Relaxed surfaces of LaBaTi2NO5 (Pmc21)

Miller indices refer to the conventional cell with roughly a = 8.0 Å, b = 5.6 Å, c = 5.6 Å. A slab's termination, or an adsorbate's site, needn't be the most stable one. Unless it was free, the lattice is the bulk crystal's, which may come from another functional.

A (100) slab (4 Ba, 4 La, 4 N, 20 O and 8 Ti atoms), relaxed in r2SCAN with the first 18 atoms held:
40
Lattice="5.6042 0 0 0 5.6045 0 0 0 29.7781" pbc="T T F"
Ti 1.383 0.046 11.825
Ti 4.222 2.848 11.825
O 5.57 1.346 11.902
O 0.034 4.148 11.902
Ba 4.201 0.01 13.893
Ba 1.403 2.813 13.893
O 4.125 2.789 13.893
O 1.48 5.591 13.893
O 5.57 1.346 15.885
O 0.034 4.148 15.885
Ti 1.383 0.046 15.962
Ti 4.222 2.848 15.962
O 2.773 1.408 16.07
O 2.831 4.211 16.07
La 4.206 0.085 17.886
N 4.37 2.759 17.886
La 1.398 2.887 17.886
N 1.234 5.561 17.886
O 5.589 1.375 7.896
O 0.015 4.177 7.896
Ti 1.352 0.018 8.076
O 2.792 1.4 8.115
Ti 4.252 2.82 8.076
O 2.812 4.202 8.115
La 4.181 0.036 9.761
La 1.423 2.838 9.761
N 4.385 2.78 9.883
N 1.219 5.583 9.883
O 2.774 1.396 11.691
O 2.831 4.199 11.691
Ti 1.377 0.034 19.846
O 2.601 1.572 19.753
Ti 4.227 2.837 19.846
O 3.003 4.374 19.753
O 5.39 1.159 19.91
O 0.214 3.961 19.91
O 4.143 2.78 21.828
O 1.462 5.583 21.828
Ba 1.418 2.787 21.864
Ba 4.186 5.589 21.864

A (210) slab (8 Ba, 8 La, 8 N, 40 O and 16 Ti atoms), relaxed in r2SCAN with the first 26 atoms held:
80
Lattice="5.6045 0 0 0 13.7618 0 0 0 28.7751" pbc="T T F"
N 2.759 1.074 12.046
O 1.408 3.427 12.598
O 4.211 3.381 12.631
O 1.408 10.518 12.892
O 4.211 10.471 12.926
Ti 2.848 2.311 13.527
N 5.561 12.825 13.478
O 5.591 5.744 13.62
Ba 2.813 5.806 13.576
Ti 2.848 9.275 13.644
La 2.887 12.692 13.573
O 4.148 1.202 14.411
O 1.346 1.257 14.372
O 1.346 8.132 14.364
O 4.148 8.077 14.403
Ti 0.046 0.059 15.131
Ba 0.01 3.528 15.199
O 2.789 3.59 15.155
Ti 0.046 7.023 15.248
La 0.085 10.404 15.202
N 2.759 10.271 15.297
O 1.408 12.625 15.849
O 4.211 12.578 15.883
O 1.408 5.954 16.144
O 4.211 5.907 16.177
N 5.561 8.26 16.73
O 0.014 10.045 7.505
O 5.599 3.427 7.559
Ba 0.017 12.391 8.488
La 0.103 5.436 8.661
Ti 0.015 8.963 8.849
O 2.789 12.55 8.821
Ti 0.046 2.279 8.914
N 2.662 5.244 8.887
O 4.268 7.736 9.179
O 1.449 7.861 9.217
O 1.549 1.321 9.455
O 4.274 1.164 9.555
Ti 2.821 6.631 9.968
N 0.024 3.555 10.215
O 5.584 10.195 10.239
Ti 2.833 13.709 10.187
Ba 2.798 10.264 10.344
La 2.843 3.368 10.478
O 1.236 12.714 11.029
O 4.18 5.7 11.14
O 1.333 5.796 11.15
O 4.104 12.558 11.168
Ti 0.026 4.699 11.926
La 0.109 1.167 12.007
Ba 0.005 8.039 11.988
O 2.802 8.25 11.999
Ti 0.012 11.65 12.046
Ti 2.815 11.446 16.729
O 0 1.084 16.777
Ba 2.807 1.295 16.787
Ti 2.828 4.635 16.849
La 2.911 8.167 16.768
O 4.135 3.539 17.626
O 1.377 3.634 17.635
O 1.302 10.538 17.607
O 4.038 10.382 17.746
La 0.041 5.966 18.297
Ba 5.6 12.832 18.431
O 2.782 12.901 18.536
N 2.826 5.779 18.56
Ti 0.03 9.387 18.588
Ti 0.018 2.703 18.807
O 1.471 8.17 19.22
O 4.351 8.013 19.32
O 4.251 1.474 19.558
O 1.466 1.598 19.597
Ti 2.817 0.371 19.926
N 5.464 4.091 19.888
Ti 2.848 7.055 19.861
O 5.591 10.546 19.954
La 2.906 3.898 20.114
Ba 2.819 10.705 20.287
O 2.797 5.908 21.216
O 2.816 13.051 21.27

A (201) slab (8 Ba, 8 La, 8 N, 40 O and 16 Ti atoms), relaxed in r2SCAN with the first 26 atoms held:
80
Lattice="5.6042 0 0 0 13.7622 0 0 0 28.7991" pbc="T T F"
La 1.398 11.481 12.042
Ti 1.383 1.086 12.078
O 2.773 9.223 12.663
O 5.57 2.189 12.77
O 5.57 9.065 12.778
O 2.773 2.132 12.957
O 1.48 6.802 13.611
Ba 4.201 6.822 13.625
Ti 4.222 10.333 13.586
N 1.234 13.659 13.593
La 4.206 0.001 13.668
Ti 4.222 3.368 13.704
O 2.831 11.506 14.289
O 0.034 4.472 14.396
O 0.034 11.347 14.403
O 2.831 4.415 14.583
N 4.37 2.179 15.219
O 4.125 9.085 15.237
Ti 1.383 12.615 15.212
La 1.398 2.284 15.294
Ti 1.383 5.65 15.33
Ba 1.403 9.104 15.251
O 2.773 0.026 15.914
O 5.57 6.754 16.022
O 5.57 13.63 16.029
O 2.773 6.697 16.209
O 1.317 2.572 7.555
O 1.54 9.198 7.652
Ba 1.365 0.2 8.505
La 1.311 7.205 8.742
O 4.055 0.118 8.919
Ti 1.396 3.641 8.904
N 4.433 7.355 8.888
Ti 1.341 10.382 8.963
O 2.744 4.88 9.197
O 5.556 4.692 9.349
O 5.44 11.413 9.29
O 2.717 11.439 9.681
Ti 4.197 6.011 9.997
O 1.494 2.382 10.289
N 1.209 9.148 10.313
Ti 4.208 12.689 10.252
Ba 4.222 2.369 10.377
La 4.177 9.272 10.531
O 0.17 13.699 11.022
O 2.802 6.982 11.075
O 0.053 6.811 11.202
O 2.911 13.694 11.392
Ba 1.404 4.618 12.009
Ti 1.36 7.968 11.973
N 4.42 11.382 12.001
O 4.108 4.408 12.111
Ti 4.204 1.165 16.753
La 4.234 4.466 16.804
Ba 4.206 11.337 16.814
O 1.502 11.462 16.826
N 1.171 4.507 16.866
Ti 4.237 7.997 16.856
O 2.809 2.311 17.503
O 5.574 9.062 17.62
O 5.558 2.153 17.739
O 2.834 8.929 17.789
La 1.435 6.687 18.356
N 4.405 6.746 18.536
Ba 1.367 13.541 18.464
Ti 1.389 3.267 18.646
O 4.1 13.536 18.606
Ti 1.421 9.952 18.84
O 2.775 4.571 19.232
O 0.03 11.2 19.5
O 0.049 4.388 19.557
O 2.851 11.031 19.685
O 1.572 2.029 19.928
Ti 4.23 5.547 19.901
N 1.174 8.582 19.935
Ti 4.205 12.275 19.965
La 4.311 8.732 20.095
Ba 4.233 1.923 20.349
O 4.08 6.745 21.203
O 4.312 13.329 21.325
